Relaxed structures from a DFT study of gaseous NbOCl2; name: dichlorooxoniobium

They can include metastable forms and fragments. An ion may have rearranged or come apart. Learned potentials proposed many of the starting structures.

The neutral form of NbOCl2 (2 Cl, 1 Nb and 1 O atoms, doublet), relaxed in ωB97X-D3(BJ):
4
pbc="F F F"
Nb 0.013 -0.077 0.02
O 0.399 -1.705 0.088
Cl -2.099 0.411 -0.745
Cl 1.687 1.371 0.637

The cation of NbOCl2 (2 Cl, 1 Nb and 1 O atoms, charge +1, singlet), relaxed in ωB97X-D3(BJ):
4
pbc="F F F"
Nb -0.1 -0.275 0.47
O 0.529 -1.494 -0.439
Cl -1.874 0.472 -0.613
Cl 1.445 1.297 0.582

The anion of NbOCl2 (2 Cl, 1 Nb and 1 O atoms, charge -1, triplet), relaxed in ωB97X-D3(BJ):
4
pbc="F F F"
Nb 0.042 -0.175 0.01
O 0.44 -1.838 0.1
Cl -2.156 0.509 -0.766
Cl 1.674 1.504 0.657
